Relaxed structures from a DFT study of a 5-layer stack of BN in Ab Bc Ca Bc Cb stacking; sites lettered from the bottom, anions in capitals

They can include metastable forms, forms that only their symmetry keeps from distorting, and reference structures, such as a clean host or a free molecule. Many lattices were held, and may come from another functional.

A free-standing sheet (5 B and 5 N atoms), relaxed in r2SCAN+rVV10:
10
Lattice="2.1632 -1.2489 0 2.1632 1.2489 0 0 0 27" pbc="T T F"
N 0 0 6.958
B 1.442 0 6.96
N 1.442 0 10.236
B 2.884 0 10.236
B 0 0 13.499
N 2.884 0 13.499
N 1.442 0 16.76
B 2.884 0 16.76
B 1.442 0 20.044
N 2.884 0 20.047

A free-standing sheet (5 B and 5 N atoms), relaxed in rev-vdW-DF2:
10
Lattice="2.1726 -1.2544 0 2.1726 1.2544 0 0 0 27" pbc="T T F"
N 0 0 6.965
B 1.448 0 6.966
N 1.448 0 10.237
B 2.897 0 10.238
B 0 0 13.498
N 2.897 0 13.498
N 1.448 0 16.757
B 2.897 0 16.757
B 1.448 0 20.041
N 2.897 0 20.042

A free-standing sheet (5 B and 5 N atoms), relaxed in optB86b-vdW:
10
Lattice="2.1739 -1.2551 0 2.1739 1.2551 0 0 0 27" pbc="T T F"
N 0 0 6.99
B 1.449 0 6.991
N 1.449 0 10.249
B 2.899 0 10.25
B 0 0 13.499
N 2.899 0 13.499
N 1.449 0 16.745
B 2.899 0 16.745
B 1.449 0 20.015
N 2.899 0 20.017

A free-standing sheet (5 B and 5 N atoms), relaxed in LDA:
10
Lattice="2.156 -1.2447 0 2.156 1.2447 0 0 0 27" pbc="T T F"
N 0 0 7.036
B 1.437 0 7.039
N 1.437 0 10.265
B 2.875 0 10.266
B 0 0 13.498
N 2.875 0 13.498
N 1.437 0 16.725
B 2.875 0 16.725
B 1.437 0 19.972
N 2.875 0 19.975
